Relaxed crystal structures

Li4MgSeO6 (C2), relaxed in r2SCANh:
{"group": "C2", "cell": {"a": 5.015, "b": 8.685, "c": 4.997, "beta": 109.86}, "sites": [["Li", "2a", 0, 0, 0], ["Li", "2a", 0, 0.3131, 0], ["Li", "2a", 0, 0.6689, 0], ["Li", "2b", 0, 0.8289, 0.5], ["Mg", "2b", 0, 0.4944, 0.5], ["Se", "2b", 0, 0.1613, 0.5], ["O", "4c", 0.216, 0.3104, 0.7256], ["O", "4c", 0.2216, 0.1593, 0.2844], ["O", "4c", 0.225, 0.017, 0.7254]]}

Li4MgWO6 (C2), relaxed in r2SCANh:
{"group": "C2", "cell": {"a": 5.107, "b": 8.812, "c": 5.071, "beta": 110}, "sites": [["Li", "2a", 0, 0, 0], ["Li", "2a", 0, 0.3433, 0], ["Li", "2a", 0, 0.682, 0], ["Li", "2b", 0, 0.8411, 0.5], ["Mg", "2b", 0, 0.5088, 0.5], ["W", "2b", 0, 0.1745, 0.5], ["O", "4c", 0.2249, 0.3327, 0.7333], ["O", "4c", 0.2322, 0.1715, 0.2737], ["O", "4c", 0.2386, 0.0233, 0.7317]]}

Li3Mg2TaO6 (Fddd), relaxed in r2SCANh:
{"group": "Fddd", "origin": 2, "cell": {"a": 5.871, "b": 8.612, "c": 17.713}, "sites": [["Ta", "8a", 0.125, 0.125, 0.125], ["Li", "8b", 0.125, 0.125, 0.625], ["Mg", "16g", 0.125, 0.125, 0.2944], ["Li", "16g", 0.125, 0.625, 0.2855], ["O", "16f", 0.125, 0.3558, 0.125], ["O", "32h", 0.1115, 0.3661, 0.2948]]}

Li2MgHfO4 (I-4m2), relaxed in r2SCANh:
{"group": "I-4m2", "cell": {"a": 4.17, "c": 8.959}, "sites": [["Mg", "2a", 0, 0, 0], ["Hf", "2c", 0, 0.5, 0.25], ["Li", "2b", 0, 0, 0.5], ["Li", "2d", 0, 0.5, 0.75], ["O", "4e", 0, 0, 0.2369], ["O", "4f", 0, 0.5, 0.0206]]}

Li5Lu5Mg2O12 (I-4m2), relaxed in r2SCANh:
{"group": "I-4m2", "cell": {"a": 4.342, "c": 28.801}, "sites": [["Lu", "2a", 0, 0, 0], ["Lu", "4f", 0, 0.5, 0.0871], ["Lu", "4e", 0, 0, 0.3278], ["Li", "2b", 0, 0, 0.5], ["Li", "4f", 0, 0.5, 0.9034], ["Li", "4e", 0, 0, 0.1809], ["Mg", "2c", 0, 0.5, 0.25], ["Mg", "2d", 0, 0.5, 0.75], ["O", "4f", 0, 0.5, 0.0111], ["O", "4e", 0, 0, 0.0786], ["O", "4e", 0, 0, 0.4035], ["O", "4f", 0, 0.5, 0.1715], ["O", "4f", 0, 0.5, 0.8226], ["O", "4e", 0, 0, 0.2506]]}

Li5Lu5Mg2O12 (F222), relaxed in r2SCANh:
{"group": "F222", "cell": {"a": 18.544, "b": 6.145, "c": 9.432}, "sites": [["Lu", "4a", 0, 0, 0], ["Lu", "8j", 0.9171, 0.25, 0.25], ["Lu", "8e", 0.3317, 0, 0], ["Li", "4b", 0, 0, 0.5], ["Li", "8j", 0.0886, 0.25, 0.25], ["Li", "8e", 0.1693, 0, 0], ["Mg", "4c", 0.25, 0.25, 0.25], ["Mg", "4d", 0.25, 0.25, 0.75], ["O", "8g", 0, 0, 0.2349], ["O", "16k", 0.0833, 0.2488, 0.516], ["O", "16k", 0.1718, 0.503, 0.2369], ["O", "8h", 0.25, 0.25, 0.0047]]}

Li5Lu5Mg2O12 (P42/nmc), relaxed in r2SCANh:
{"group": "P4_2/nmc", "origin": 1, "cell": {"a": 4.34, "c": 28.86}, "sites": [["Lu", "2a", 0, 0, 0], ["Lu", "4d", 0, 0.5, 0.087], ["Lu", "4c", 0, 0, 0.3279], ["Li", "2b", 0, 0, 0.5], ["Li", "4d", 0, 0.5, 0.4043], ["Li", "4c", 0, 0, 0.1809], ["Mg", "4d", 0, 0.5, 0.2507], ["O", "4d", 0, 0.5, 0.011], ["O", "4c", 0, 0, 0.0784], ["O", "4c", 0, 0, 0.4036], ["O", "4d", 0, 0.5, 0.1708], ["O", "4d", 0, 0.5, 0.3222], ["O", "4c", 0, 0, 0.2507]]}

Li5Lu5Mg2O12 (Pmma), relaxed in r2SCANh:
{"group": "Pmma", "cell": {"a": 4.343, "b": 4.316, "c": 29.154}, "sites": [["Lu", "2e", 0.25, 0, 0.0431], ["Lu", "2f", 0.25, 0.5, 0.1303], ["Lu", "2f", 0.25, 0.5, 0.7829], ["Lu", "2e", 0.25, 0, 0.6964], ["Lu", "2e", 0.25, 0, 0.3873], ["Li", "2f", 0.25, 0.5, 0.9566], ["Li", "2e", 0.25, 0, 0.8724], ["Li", "2e", 0.25, 0, 0.2188], ["Li", "2f", 0.25, 0.5, 0.3111], ["Li", "2f", 0.25, 0.5, 0.6027], ["Mg", "2f", 0.25, 0.5, 0.4645], ["Mg", "2e", 0.25, 0, 0.5357], ["O", "2e", 0.25, 0, 0.9657], ["O", "2f", 0.25, 0.5, 0.0526], ["O", "2e", 0.25, 0, 0.1199], ["O", "2f", 0.25, 0.5, 0.8604], ["O", "2f", 0.25, 0.5, 0.207], ["O", "2e", 0.25, 0, 0.7719], ["O", "2f", 0.25, 0.5, 0.7053], ["O", "2e", 0.25, 0, 0.3126], ["O", "2e", 0.25, 0, 0.6137], ["O", "2f", 0.25, 0.5, 0.3932], ["O", "2e", 0.25, 0, 0.4646], ["O", "2f", 0.25, 0.5, 0.5347]]}
